Relaxed structures from a DFT study of Nb on W's site in free-standing monolayer WS2 (2H) under 2% biaxial compression

They can include metastable forms and reference structures, such as a clean host or a free molecule. Learned potentials proposed many of the starting structures, and made any amorphous part.

A slab (NbS72W35, charge +2, net moment 1 μB), relaxed in r2SCAN+rVV10:
108
Lattice="18.6395 0 0 -9.3197 16.1423 0 0 0 19" pbc="T T F"
S -0.001 1.832 7.899
S 3.11 1.795 7.917
S 6.22 1.793 7.912
S 9.32 1.792 7.912
S 12.426 1.795 7.913
S 15.539 1.79 7.921
S -1.555 4.502 7.907
S 1.561 4.496 7.911
S 4.663 4.484 7.914
S 7.769 4.485 7.913
S 10.876 4.483 7.914
S 13.978 4.483 7.913
S -3.104 7.177 7.913
S 0.001 7.177 7.913
S 3.109 7.179 7.911
S 6.217 7.173 7.912
S 9.321 7.171 7.913
S 12.428 7.175 7.912
S -4.656 9.861 7.912
S -1.55 9.866 7.911
S 1.555 9.864 7.911
S 4.657 9.86 7.911
S 7.768 9.862 7.914
S 10.877 9.86 7.912
S -6.202 12.546 7.912
S 6.207 12.543 7.911
S -3.099 12.551 7.911
S 0 12.551 7.911
S 3.104 12.553 7.913
S 9.32 12.551 7.917
S -7.727 15.223 7.893
S -4.646 15.24 7.912
S -1.548 15.244 7.912
S 1.553 15.242 7.913
S 4.643 15.238 7.907
S 7.732 15.227 7.899
W 12.423 0 9.5
W -1.553 2.723 9.5
W 1.559 2.707 9.5
W 4.667 2.688 9.5
W 7.771 2.691 9.5
W 10.871 2.688 9.5
W 13.982 2.689 9.5
W -3.109 5.383 9.5
W 0.002 5.384 9.5
W 3.111 5.389 9.5
W 6.215 5.381 9.5
W 9.323 5.379 9.5
W 12.428 5.384 9.5
W -4.657 8.069 9.5
W -1.551 8.076 9.5
W 1.555 8.073 9.5
W 4.663 8.069 9.5
W 7.768 8.069 9.5
W 10.874 8.067 9.5
W -6.207 10.756 9.5
W -3.103 10.758 9.5
W 0.003 10.759 9.5
W 3.106 10.759 9.5
W 6.208 10.753 9.5
W 9.325 10.756 9.5
W -7.755 13.438 9.5
W -4.649 13.445 9.5
W 1.549 13.448 9.5
W 4.658 13.448 9.5
W 7.755 13.439 9.5
W -1.549 13.45 9.5
Nb -9.308 16.136 9.5
W -6.195 16.139 9.5
W -3.099 16.14 9.5
W 0.003 16.141 9.5
W 6.186 16.126 9.5
S -0.001 1.832 11.101
S 3.11 1.795 11.083
S 6.22 1.793 11.088
S 9.32 1.792 11.089
S 12.425 1.795 11.087
S 15.539 1.79 11.079
S -1.555 4.502 11.093
S 1.561 4.496 11.089
S 4.663 4.484 11.086
S 7.769 4.485 11.087
S 10.876 4.483 11.087
S 13.978 4.483 11.087
S -3.104 7.177 11.087
S 0.001 7.177 11.087
S 3.109 7.179 11.089
S 6.217 7.172 11.088
S 9.321 7.171 11.087
S 12.428 7.175 11.089
S -4.656 9.861 11.088
S -1.55 9.866 11.089
S 1.555 9.864 11.089
S 4.657 9.86 11.089
S 7.768 9.862 11.086
S 10.877 9.86 11.088
S -6.202 12.546 11.088
S 6.207 12.543 11.089
S -3.099 12.551 11.089
S 0 12.551 11.089
S 3.104 12.552 11.087
S 9.32 12.551 11.083
S -7.727 15.223 11.107
S -4.646 15.241 11.088
S -1.548 15.244 11.088
S 1.552 15.242 11.087
S 4.643 15.238 11.093
S 7.733 15.227 11.102

A slab (NbS72W35, charge +1, net moment 2 μB), relaxed in r2SCAN+rVV10:
108
Lattice="18.6395 0 0 -9.3197 16.1423 0 0 0 19" pbc="T T F"
S 0 1.834 7.897
S 3.108 1.794 7.92
S 6.217 1.794 7.917
S 9.321 1.793 7.917
S 12.424 1.794 7.918
S 15.533 1.793 7.921
S -1.557 4.498 7.913
S 1.557 4.498 7.913
S 4.663 4.486 7.916
S 7.768 4.484 7.918
S 10.873 4.484 7.918
S 13.978 4.485 7.918
S -3.107 7.178 7.917
S 0 7.18 7.916
S 3.107 7.179 7.916
S 6.214 7.174 7.916
S 9.321 7.173 7.918
S 12.427 7.174 7.917
S -4.656 9.862 7.917
S -1.551 9.865 7.916
S 1.552 9.866 7.916
S 4.657 9.862 7.916
S 7.766 9.861 7.917
S 10.874 9.861 7.917
S -6.202 12.544 7.913
S 6.203 12.544 7.914
S -3.101 12.552 7.917
S 0.001 12.553 7.917
S 3.102 12.552 7.917
S 9.32 12.554 7.92
S -7.731 15.224 7.897
S -4.645 15.241 7.913
S -1.549 15.243 7.917
S 1.55 15.243 7.917
S 4.646 15.241 7.914
S 7.731 15.225 7.898
Nb 0.001 -0.001 9.5
W 6.22 -0.001 9.503
W 9.32 0 9.504
W 12.42 -0.001 9.504
W -1.556 2.71 9.501
W 1.557 2.71 9.5
W 4.662 2.691 9.502
W 7.769 2.69 9.504
W 10.872 2.69 9.504
W 13.978 2.691 9.503
W -3.108 5.387 9.503
W 0 5.387 9.502
W 3.109 5.387 9.502
W 6.215 5.382 9.503
W 9.32 5.38 9.504
W 12.426 5.382 9.504
W -4.659 8.071 9.504
W -1.553 8.074 9.504
W 1.554 8.074 9.503
W 4.66 8.071 9.503
W 7.766 8.069 9.503
W 10.875 8.069 9.504
W -6.208 10.756 9.503
W -3.103 10.759 9.504
W 0 10.761 9.504
W 3.104 10.759 9.504
W 6.209 10.756 9.503
W 9.32 10.759 9.502
W -7.751 13.438 9.501
W -4.654 13.448 9.502
W -1.55 13.45 9.504
W 1.551 13.45 9.504
W 4.655 13.448 9.503
W 7.751 13.438 9.501
W -6.194 16.135 9.5
W 6.194 16.135 9.502
S 0 1.833 11.103
S 3.107 1.793 11.082
S 6.215 1.794 11.088
S 9.32 1.793 11.091
S 12.425 1.794 11.09
S 15.534 1.793 11.083
S -1.556 4.496 11.091
S 1.557 4.496 11.09
S 4.662 4.485 11.088
S 7.767 4.484 11.09
S 10.873 4.484 11.09
S 13.979 4.485 11.089
S -3.106 7.178 11.091
S 0.001 7.178 11.09
S 3.107 7.177 11.09
S 6.214 7.174 11.09
S 9.32 7.174 11.09
S 12.427 7.174 11.091
S -4.657 9.862 11.091
S -1.552 9.865 11.092
S 1.553 9.865 11.091
S 4.658 9.862 11.09
S 7.767 9.862 11.089
S 10.874 9.863 11.089
S -6.204 12.546 11.09
S 6.204 12.545 11.091
S -3.103 12.553 11.09
S 0 12.553 11.092
S 3.103 12.552 11.09
S 9.32 12.555 11.082
S -7.732 15.225 11.103
S -4.647 15.242 11.09
S -1.55 15.244 11.091
S 1.55 15.244 11.091
S 4.648 15.242 11.092
S 7.733 15.225 11.103

A slab (NbS72W35, charge +1), relaxed in r2SCAN+rVV10:
108
Lattice="18.6395 0 0 -9.3197 16.1423 0 0 0 19" pbc="T T F"
S 0.001 1.829 7.9
S 3.102 1.796 7.92
S 6.22 1.795 7.912
S 9.322 1.79 7.915
S 12.422 1.795 7.914
S 15.538 1.797 7.922
S -1.559 4.501 7.908
S 1.56 4.503 7.906
S 4.664 4.482 7.915
S 7.766 4.486 7.915
S 10.876 4.486 7.916
S 13.979 4.481 7.918
S -3.104 7.18 7.914
S 0.001 7.176 7.916
S 3.106 7.18 7.913
S 6.217 7.177 7.914
S 9.321 7.171 7.915
S 12.424 7.176 7.915
S -4.655 9.859 7.913
S -1.554 9.867 7.914
S 1.556 9.868 7.914
S 4.657 9.86 7.913
S 7.763 9.864 7.915
S 10.878 9.864 7.916
S -6.208 12.548 7.918
S 6.21 12.549 7.919
S 9.321 12.547 7.914
S -3.098 12.553 7.913
S 0.002 12.55 7.914
S 3.1 12.554 7.913
S -7.726 15.229 7.895
S -4.643 15.238 7.91
S -1.551 15.245 7.916
S 1.554 15.245 7.917
S 4.646 15.238 7.913
S 7.728 15.229 7.895
W 6.216 0.003 9.5
W 12.425 0.003 9.502
W -1.555 2.721 9.5
W 1.556 2.724 9.498
W 4.664 2.685 9.499
W 7.772 2.691 9.501
W 10.871 2.691 9.502
W 13.977 2.684 9.502
W -3.108 5.389 9.501
W 0.001 5.379 9.5
W 3.111 5.388 9.499
W 6.213 5.385 9.5
W 9.321 5.378 9.501
W 12.429 5.385 9.502
W -4.659 8.069 9.502
W -1.551 8.077 9.501
W 1.553 8.077 9.5
W 4.661 8.069 9.5
W 7.771 8.071 9.501
W 10.871 8.071 9.502
W -6.202 10.754 9.501
W -3.107 10.762 9.502
W 0.001 10.758 9.502
W 3.109 10.762 9.501
W 6.205 10.755 9.501
W 9.32 10.756 9.501
W -4.648 13.447 9.5
W -1.546 13.45 9.502
W 4.65 13.446 9.502
W 7.771 13.446 9.501
W 10.872 13.446 9.5
W 1.549 13.45 9.502
W -6.189 16.13 9.499
W 0.001 16.139 9.502
W 6.194 16.133 9.501
Nb 9.32 16.133 9.499
S 0.002 1.829 11.098
S 3.102 1.796 11.077
S 6.219 1.796 11.087
S 9.321 1.791 11.088
S 12.422 1.795 11.09
S 15.54 1.797 11.08
S -1.558 4.501 11.092
S 1.56 4.502 11.092
S 4.663 4.481 11.083
S 7.765 4.486 11.086
S 10.876 4.486 11.087
S 13.979 4.482 11.086
S -3.104 7.18 11.088
S 0.002 7.175 11.085
S 3.106 7.179 11.087
S 6.217 7.176 11.087
S 9.321 7.171 11.088
S 12.424 7.176 11.088
S -4.655 9.86 11.09
S -1.554 9.867 11.089
S 1.556 9.867 11.089
S 4.658 9.859 11.089
S 7.763 9.863 11.087
S 10.878 9.864 11.087
S -6.209 12.549 11.083
S 6.212 12.549 11.083
S 9.321 12.548 11.086
S -3.099 12.554 11.089
S 0.001 12.55 11.09
S 3.101 12.553 11.09
S -7.726 15.23 11.103
S -4.644 15.238 11.09
S -1.552 15.245 11.087
S 1.554 15.245 11.088
S 4.648 15.239 11.091
S 7.729 15.23 11.105

A slab (NbS72W35, net moment 1 μB), relaxed in r2SCAN+rVV10:
108
Lattice="18.6395 0 0 -9.3197 16.1423 0 0 0 19" pbc="T T F"
S -0.002 1.831 7.899
S 3.108 1.796 7.918
S 6.218 1.793 7.914
S 9.319 1.792 7.914
S 12.425 1.795 7.914
S 15.538 1.791 7.923
S -1.556 4.501 7.908
S 1.559 4.495 7.914
S 4.661 4.484 7.916
S 7.767 4.485 7.915
S 10.874 4.483 7.915
S 13.978 4.483 7.915
S -3.105 7.177 7.914
S 0 7.177 7.914
S 3.107 7.179 7.913
S 6.215 7.173 7.915
S 9.319 7.172 7.914
S 12.426 7.175 7.914
S -4.657 9.862 7.913
S -1.552 9.867 7.913
S 1.554 9.864 7.913
S 4.656 9.861 7.913
S 7.766 9.864 7.916
S 10.876 9.862 7.914
S -6.206 12.548 7.916
S 6.208 12.546 7.915
S -3.101 12.552 7.912
S -0.001 12.552 7.913
S 3.103 12.553 7.914
S 9.319 12.551 7.917
S -7.729 15.224 7.893
S -4.65 15.242 7.916
S -1.55 15.244 7.914
S 1.552 15.243 7.914
S 4.644 15.239 7.909
S 7.732 15.228 7.899
W 6.22 -0.001 9.5
W 12.423 0 9.499
W -1.553 2.721 9.5
W 1.559 2.705 9.5
W 4.665 2.687 9.5
W 7.768 2.691 9.5
W 10.871 2.688 9.499
W 13.98 2.689 9.499
W -3.108 5.384 9.499
W 0 5.385 9.5
W 3.108 5.39 9.5
W 6.214 5.381 9.5
W 9.321 5.379 9.5
W 12.427 5.383 9.499
W -4.658 8.07 9.499
W -1.552 8.076 9.499
W 1.554 8.073 9.5
W 4.66 8.07 9.5
W 7.767 8.07 9.5
W 10.872 8.069 9.5
W -6.208 10.756 9.5
W -3.105 10.76 9.5
W 0.002 10.76 9.499
W 3.106 10.76 9.5
W 6.205 10.754 9.5
W 9.324 10.758 9.5
W -7.762 13.443 9.5
W -4.649 13.446 9.5
W 1.549 13.448 9.499
W 4.655 13.449 9.5
W 7.76 13.441 9.5
W -1.551 13.45 9.5
Nb -9.309 16.136 9.5
W -6.202 16.14 9.5
W 0.001 16.14 9.5
W 6.188 16.126 9.5
S -0.002 1.831 11.1
S 3.108 1.796 11.082
S 6.218 1.792 11.086
S 9.319 1.792 11.085
S 12.425 1.795 11.085
S 15.538 1.791 11.076
S -1.556 4.501 11.091
S 1.559 4.495 11.086
S 4.661 4.484 11.084
S 7.767 4.485 11.085
S 10.875 4.483 11.084
S 13.978 4.483 11.084
S -3.105 7.177 11.085
S 0 7.178 11.085
S 3.107 7.179 11.087
S 6.215 7.174 11.085
S 9.32 7.172 11.085
S 12.427 7.175 11.085
S -4.657 9.862 11.086
S -1.552 9.866 11.086
S 1.554 9.865 11.086
S 4.656 9.861 11.087
S 7.766 9.864 11.084
S 10.876 9.861 11.086
S -6.206 12.548 11.083
S 6.207 12.546 11.085
S -3.1 12.552 11.087
S -0.001 12.552 11.086
S 3.103 12.553 11.085
S 9.319 12.551 11.083
S -7.729 15.225 11.107
S -4.65 15.242 11.085
S -1.55 15.244 11.086
S 1.552 15.243 11.085
S 4.644 15.239 11.09
S 7.732 15.228 11.1

A slab (NbS72W35, charge +1, net moment 2 μB), relaxed in HSE06:
108
Lattice="18.5744 0 0 -9.2872 16.0859 0 0 0 19" pbc="T T F"
S 0 1.825 7.904
S 3.097 1.787 7.924
S 6.194 1.788 7.919
S 9.287 1.787 7.918
S 12.38 1.788 7.919
S 15.479 1.787 7.925
S -1.551 4.482 7.915
S 1.552 4.481 7.916
S 4.646 4.47 7.919
S 7.74 4.468 7.919
S 10.835 4.468 7.919
S 13.929 4.47 7.919
S 6.192 7.149 7.918
S 9.287 7.148 7.919
S 12.383 7.149 7.918
S -3.096 7.153 7.918
S 0 7.154 7.918
S 3.096 7.153 7.918
S -4.64 9.828 7.918
S -1.546 9.831 7.917
S 1.547 9.831 7.917
S 4.641 9.828 7.918
S 7.739 9.827 7.919
S 10.836 9.827 7.919
S -6.182 12.501 7.916
S -3.092 12.509 7.918
S 0 12.51 7.917
S 3.092 12.509 7.919
S 6.182 12.502 7.916
S 9.288 12.51 7.924
S -7.706 15.173 7.902
S -4.631 15.189 7.916
S -1.544 15.19 7.918
S 1.545 15.191 7.919
S 4.63 15.188 7.916
S 7.706 15.173 7.904
Nb 0.003 -0.001 9.5
W 6.198 -0.001 9.5
W 9.287 0 9.5
W 12.377 -0.001 9.5
W -1.552 2.702 9.5
W 1.552 2.7 9.5
W 4.647 2.682 9.5
W 7.742 2.681 9.5
W 10.833 2.681 9.5
W 13.928 2.682 9.5
W -3.098 5.367 9.5
W 0 5.368 9.5
W 3.098 5.368 9.5
W 6.193 5.364 9.5
W 9.287 5.362 9.5
W 12.382 5.364 9.5
W -4.644 8.043 9.5
W -1.548 8.046 9.5
W 1.548 8.046 9.5
W 4.644 8.043 9.5
W 7.738 8.041 9.5
W 10.836 8.041 9.5
W -6.187 10.719 9.5
W -3.092 10.722 9.5
W 0 10.724 9.5
W 3.093 10.722 9.5
W 6.187 10.719 9.5
W 9.287 10.721 9.5
W -7.725 13.392 9.5
W -4.638 13.402 9.5
W -1.545 13.403 9.5
W 1.545 13.403 9.5
W 4.639 13.402 9.5
W 7.725 13.392 9.5
W -6.173 16.08 9.5
W 6.171 16.078 9.5
S 0 1.825 11.096
S 3.097 1.788 11.076
S 6.194 1.788 11.081
S 9.287 1.787 11.083
S 12.38 1.788 11.082
S 15.479 1.787 11.076
S -1.551 4.482 11.085
S 1.552 4.481 11.084
S 4.646 4.47 11.081
S 7.74 4.468 11.081
S 10.834 4.469 11.081
S 13.929 4.47 11.081
S 6.192 7.149 11.082
S 9.287 7.148 11.081
S 12.383 7.149 11.083
S -3.096 7.153 11.082
S 0 7.153 11.082
S 3.096 7.153 11.082
S -4.64 9.828 11.082
S -1.546 9.831 11.083
S 1.547 9.831 11.083
S 4.641 9.828 11.082
S 7.739 9.827 11.081
S 10.836 9.827 11.081
S -6.182 12.502 11.084
S -3.092 12.509 11.082
S 0 12.51 11.083
S 3.092 12.509 11.082
S 6.183 12.502 11.084
S 9.288 12.51 11.076
S -7.706 15.173 11.098
S -4.631 15.189 11.084
S -1.544 15.191 11.082
S 1.544 15.191 11.082
S 4.63 15.188 11.085
S 7.707 15.174 11.097

A slab (NbS72W35, net moment 1 μB), relaxed in HSE06:
108
Lattice="18.5744 0 0 -9.2872 16.0859 0 0 0 19" pbc="T T F"
S -0.003 1.823 7.908
S 3.099 1.79 7.922
S 6.196 1.787 7.919
S 9.286 1.786 7.919
S 12.381 1.789 7.92
S 15.484 1.784 7.93
S -1.55 4.488 7.912
S 1.553 4.478 7.919
S 4.645 4.469 7.921
S 7.74 4.469 7.919
S 10.836 4.468 7.921
S 13.929 4.469 7.92
S 6.193 7.149 7.92
S 9.287 7.148 7.919
S -3.095 7.153 7.92
S 0 7.153 7.92
S 3.097 7.154 7.918
S 12.383 7.151 7.919
S -4.641 9.828 7.919
S -1.547 9.833 7.918
S 1.548 9.83 7.919
S 4.64 9.827 7.917
S 7.739 9.829 7.921
S 10.838 9.827 7.919
S -6.186 12.505 7.922
S -3.091 12.509 7.917
S -0.001 12.509 7.918
S 3.092 12.509 7.92
S 6.186 12.502 7.92
S 9.286 12.506 7.922
S -7.704 15.172 7.896
S -4.635 15.19 7.921
S -1.545 15.191 7.919
S 1.545 15.19 7.92
S 4.626 15.185 7.912
S 7.707 15.177 7.908
W 3.104 0.001 9.5
W 6.198 0 9.5
W 9.287 -0.001 9.5
W 12.38 0 9.5
W -1.547 2.718 9.5
W 1.555 2.693 9.5
W 4.649 2.679 9.5
W 7.741 2.682 9.5
W 10.833 2.679 9.5
W 13.93 2.681 9.5
W -3.097 5.365 9.5
W -0.001 5.366 9.5
W 3.097 5.372 9.5
W 6.192 5.362 9.5
W 9.288 5.361 9.5
W 12.383 5.365 9.5
W -4.643 8.043 9.5
W -1.547 8.049 9.5
W 1.549 8.045 9.5
W 4.644 8.043 9.5
W 7.74 8.042 9.5
W 10.834 8.041 9.5
W -6.187 10.718 9.5
W -3.094 10.723 9.5
W 0.001 10.723 9.5
W 3.095 10.722 9.5
W 6.183 10.717 9.5
W 9.291 10.72 9.5
W -4.634 13.399 9.5
W -1.546 13.404 9.5
W 1.543 13.401 9.5
W 4.639 13.403 9.5
W 7.734 13.393 9.5
W 10.837 13.397 9.5
Nb -9.269 16.075 9.5
W 6.161 16.066 9.5
S -0.003 1.823 11.092
S 3.099 1.79 11.078
S 6.196 1.787 11.082
S 9.286 1.786 11.081
S 12.381 1.789 11.081
S 15.485 1.784 11.07
S -1.55 4.487 11.088
S 1.553 4.478 11.081
S 4.645 4.469 11.079
S 7.74 4.469 11.081
S 10.836 4.468 11.08
S 13.929 4.469 11.08
S 6.193 7.149 11.081
S 9.287 7.148 11.081
S -3.095 7.153 11.08
S 0 7.153 11.08
S 3.097 7.154 11.083
S 12.383 7.151 11.081
S -4.641 9.828 11.081
S -1.547 9.833 11.082
S 1.548 9.83 11.081
S 4.64 9.827 11.083
S 7.739 9.829 11.079
S 10.838 9.827 11.081
S -6.186 12.505 11.078
S -3.091 12.509 11.083
S -0.001 12.509 11.082
S 3.092 12.509 11.081
S 6.186 12.502 11.08
S 9.286 12.506 11.079
S -7.704 15.172 11.104
S -4.635 15.19 11.079
S -1.545 15.191 11.081
S 1.546 15.19 11.08
S 4.626 15.185 11.088
S 7.707 15.177 11.092

A slab (NbS72W35, charge +2, net moment 1 μB), relaxed in HSE06:
108
Lattice="18.5744 0 0 -9.2872 16.0859 0 0 0 19" pbc="T T F"
S -0.003 1.824 7.907
S 3.098 1.79 7.922
S 6.197 1.787 7.917
S 9.286 1.786 7.916
S 12.38 1.79 7.918
S 15.485 1.784 7.928
S -1.551 4.489 7.909
S 1.554 4.48 7.916
S 4.646 4.469 7.919
S 7.741 4.47 7.918
S 10.836 4.468 7.919
S 13.927 4.469 7.918
S 6.193 7.148 7.917
S 9.287 7.147 7.917
S -3.095 7.152 7.918
S 0 7.153 7.918
S 3.097 7.154 7.916
S 12.383 7.15 7.916
S -4.641 9.827 7.917
S -1.546 9.832 7.916
S 1.548 9.83 7.916
S 4.639 9.826 7.916
S 7.739 9.827 7.919
S 10.838 9.825 7.917
S -6.183 12.503 7.918
S -3.09 12.508 7.916
S -0.001 12.508 7.915
S 3.092 12.509 7.918
S 6.185 12.5 7.916
S 9.286 12.506 7.921
S -7.702 15.171 7.896
S -4.632 15.189 7.918
S -1.544 15.191 7.917
S 1.545 15.19 7.918
S 4.624 15.184 7.909
S 7.706 15.176 7.907
W 3.11 -0.001 9.5
W 6.198 -0.001 9.5
W 9.288 0 9.5
W 12.38 0.001 9.5
W -1.549 2.72 9.5
W 1.554 2.698 9.5
W 4.65 2.679 9.5
W 7.742 2.682 9.5
W 10.831 2.678 9.5
W 13.931 2.68 9.5
W -3.098 5.364 9.5
W 0 5.364 9.5
W 3.098 5.372 9.5
W 6.193 5.363 9.5
W 9.288 5.361 9.5
W 12.383 5.366 9.5
W -4.644 8.042 9.5
W -1.548 8.05 9.5
W 1.549 8.046 9.5
W 4.645 8.042 9.5
W 7.739 8.041 9.5
W 10.835 8.039 9.5
W -6.187 10.718 9.5
W -3.094 10.722 9.5
W 0.001 10.723 9.5
W 3.094 10.722 9.5
W 6.184 10.716 9.5
W 9.291 10.719 9.5
W -7.734 13.394 9.5
W -4.634 13.399 9.5
W -1.545 13.404 9.5
W 1.542 13.401 9.5
W 4.64 13.403 9.5
W 7.73 13.392 9.5
Nb -9.27 16.075 9.5
W 6.158 16.067 9.5
S -0.003 1.824 11.093
S 3.098 1.79 11.079
S 6.197 1.787 11.083
S 9.286 1.786 11.084
S 12.381 1.79 11.082
S 15.484 1.784 11.072
S -1.551 4.489 11.091
S 1.554 4.48 11.085
S 4.646 4.469 11.081
S 7.741 4.47 11.083
S 10.836 4.468 11.081
S 13.927 4.468 11.082
S 6.193 7.148 11.083
S 9.287 7.147 11.083
S -3.095 7.152 11.082
S 0 7.153 11.082
S 3.097 7.155 11.084
S 12.383 7.15 11.084
S -4.641 9.827 11.083
S -1.546 9.833 11.085
S 1.548 9.83 11.084
S 4.64 9.826 11.084
S 7.739 9.828 11.081
S 10.838 9.825 11.083
S -6.184 12.503 11.082
S -3.09 12.508 11.084
S -0.001 12.508 11.085
S 3.092 12.509 11.082
S 6.185 12.5 11.083
S 9.286 12.506 11.079
S -7.702 15.171 11.104
S -4.632 15.189 11.083
S -1.544 15.191 11.083
S 1.546 15.19 11.081
S 4.624 15.184 11.09
S 7.705 15.176 11.093

A slab (NbS72W35, charge -1), relaxed in r2SCAN+rVV10:
108
Lattice="18.6395 0 0 -9.3197 16.1423 0 0 0 19" pbc="T T F"
S 0.001 1.831 7.896
S 3.106 1.793 7.918
S 6.215 1.793 7.914
S 9.32 1.793 7.915
S 12.426 1.793 7.916
S 15.534 1.793 7.92
S -1.556 4.494 7.914
S 1.556 4.494 7.913
S 4.66 4.485 7.914
S 7.767 4.484 7.914
S 10.873 4.484 7.915
S 13.98 4.484 7.915
S -3.106 7.178 7.913
S 0 7.178 7.913
S 3.106 7.178 7.913
S 6.213 7.175 7.915
S 9.32 7.174 7.915
S 12.427 7.175 7.915
S -4.657 9.863 7.913
S -1.552 9.865 7.913
S 1.553 9.865 7.914
S 4.657 9.864 7.914
S 7.765 9.865 7.916
S 10.874 9.864 7.915
S -6.205 12.547 7.914
S 6.206 12.548 7.916
S -3.102 12.552 7.913
S 0.001 12.553 7.914
S 3.104 12.553 7.915
S 9.32 12.556 7.92
S -7.733 15.226 7.896
S -4.649 15.242 7.913
S -1.549 15.243 7.913
S 1.552 15.243 7.914
S 4.651 15.243 7.916
S 7.734 15.227 7.897
Nb 0.001 0 9.5
W -1.554 2.704 9.5
W 1.556 2.704 9.499
W 4.661 2.691 9.498
W 7.767 2.69 9.499
W 10.873 2.69 9.499
W 13.979 2.691 9.5
W -3.107 5.388 9.499
W 0 5.388 9.499
W 3.107 5.387 9.499
W 6.213 5.381 9.498
W 9.32 5.381 9.499
W 12.426 5.381 9.499
W -4.658 8.072 9.499
W -1.553 8.074 9.499
W 1.553 8.074 9.499
W 4.658 8.072 9.499
W 7.766 8.071 9.499
W 10.873 8.071 9.499
W -6.208 10.757 9.499
W -3.104 10.76 9.499
W 0.001 10.761 9.499
W 3.104 10.76 9.5
W 6.208 10.758 9.5
W 9.32 10.761 9.5
W -7.755 13.443 9.499
W -4.653 13.448 9.499
W -1.55 13.449 9.499
W 1.552 13.45 9.5
W 4.654 13.449 9.501
W 7.756 13.443 9.501
W -6.199 16.136 9.499
W -3.099 16.139 9.499
W 0 16.14 9.499
W 3.101 16.14 9.5
W 6.201 16.137 9.501
S 0.001 1.831 11.103
S 3.107 1.793 11.079
S 6.214 1.793 11.082
S 9.32 1.793 11.083
S 12.426 1.794 11.084
S 15.534 1.794 11.08
S -1.556 4.494 11.084
S 1.556 4.494 11.084
S 4.66 4.484 11.083
S 7.766 4.484 11.083
S 10.873 4.484 11.083
S 13.98 4.485 11.084
S -3.106 7.178 11.084
S 0 7.178 11.085
S 3.106 7.177 11.084
S 6.213 7.174 11.083
S 9.32 7.174 11.083
S 12.427 7.175 11.083
S -4.656 9.863 11.084
S -1.552 9.865 11.084
S 1.552 9.865 11.085
S 4.657 9.863 11.085
S 7.766 9.864 11.084
S 10.874 9.864 11.083
S -6.205 12.547 11.084
S 6.206 12.548 11.086
S -3.102 12.552 11.085
S 0.001 12.553 11.085
S 3.103 12.553 11.086
S 9.32 12.556 11.081
S -7.732 15.226 11.103
S -4.649 15.242 11.084
S -1.55 15.243 11.084
S 1.55 15.243 11.085
S 4.65 15.243 11.086
S 7.736 15.227 11.104

A slab (NbS72W35, charge -1), relaxed in HSE06:
108
Lattice="18.5744 0 0 -9.2872 16.0859 0 0 0 19" pbc="T T F"
S 0.001 1.822 7.903
S 3.096 1.787 7.925
S 6.192 1.787 7.921
S 9.287 1.787 7.919
S 12.382 1.787 7.919
S 15.48 1.787 7.923
S -1.55 4.477 7.919
S 1.55 4.477 7.92
S 4.643 4.469 7.921
S 7.739 4.468 7.92
S 10.835 4.469 7.919
S 13.931 4.469 7.919
S 6.191 7.149 7.92
S 9.287 7.149 7.92
S 12.383 7.15 7.919
S -3.095 7.153 7.918
S 0 7.153 7.919
S 3.095 7.152 7.919
S -4.641 9.829 7.918
S -1.547 9.831 7.918
S 1.547 9.83 7.918
S 4.641 9.829 7.919
S 7.738 9.83 7.92
S 10.836 9.83 7.92
S -6.185 12.505 7.92
S -3.092 12.509 7.919
S 0 12.51 7.918
S 3.093 12.509 7.918
S 6.185 12.505 7.919
S 9.288 12.512 7.924
S -7.708 15.174 7.903
S -4.634 15.19 7.92
S -1.545 15.19 7.919
S 1.545 15.19 7.918
S 4.635 15.19 7.918
S 7.71 15.175 7.902
Nb 0.001 0 9.5
W -1.55 2.694 9.499
W 1.551 2.693 9.501
W 4.645 2.681 9.501
W 7.74 2.681 9.5
W 10.835 2.681 9.498
W 13.93 2.682 9.498
W -3.097 5.368 9.499
W 0 5.369 9.5
W 3.097 5.368 9.5
W 6.191 5.362 9.5
W 9.287 5.362 9.499
W 12.383 5.363 9.499
W -4.642 8.044 9.499
W -1.547 8.045 9.499
W 1.547 8.045 9.499
W 4.642 8.044 9.5
W 7.739 8.043 9.5
W 10.835 8.043 9.499
W -6.187 10.72 9.5
W -3.093 10.723 9.499
W 0 10.724 9.499
W 3.093 10.723 9.499
W 6.186 10.72 9.499
W 9.287 10.723 9.5
W -7.729 13.396 9.5
W -4.637 13.401 9.5
W -1.545 13.403 9.499
W 1.546 13.403 9.498
W 4.638 13.402 9.498
W 7.73 13.396 9.499
W -6.178 16.082 9.501
W -3.089 16.083 9.5
W 0 16.084 9.499
W 3.09 16.084 9.498
W 6.18 16.082 9.498
S 0 1.822 11.097
S 3.096 1.787 11.076
S 6.193 1.787 11.079
S 9.288 1.787 11.078
S 12.382 1.787 11.077
S 15.479 1.787 11.074
S -1.551 4.477 11.08
S 1.55 4.477 11.081
S 4.644 4.469 11.08
S 7.74 4.468 11.079
S 10.835 4.468 11.078
S 13.931 4.469 11.078
S 6.191 7.15 11.079
S 9.287 7.149 11.079
S 12.383 7.149 11.078
S -3.095 7.152 11.079
S 0 7.153 11.08
S 3.095 7.152 11.08
S -4.64 9.829 11.08
S -1.546 9.831 11.079
S 1.547 9.831 11.08
S 4.641 9.829 11.08
S 7.738 9.83 11.079
S 10.836 9.83 11.079
S -6.184 12.504 11.08
S -3.092 12.509 11.08
S 0.001 12.51 11.079
S 3.093 12.51 11.079
S 6.185 12.505 11.079
S 9.287 12.512 11.076
S -7.708 15.174 11.098
S -4.634 15.189 11.081
S -1.544 15.19 11.08
S 1.546 15.19 11.079
S 4.635 15.19 11.079
S 7.709 15.175 11.096
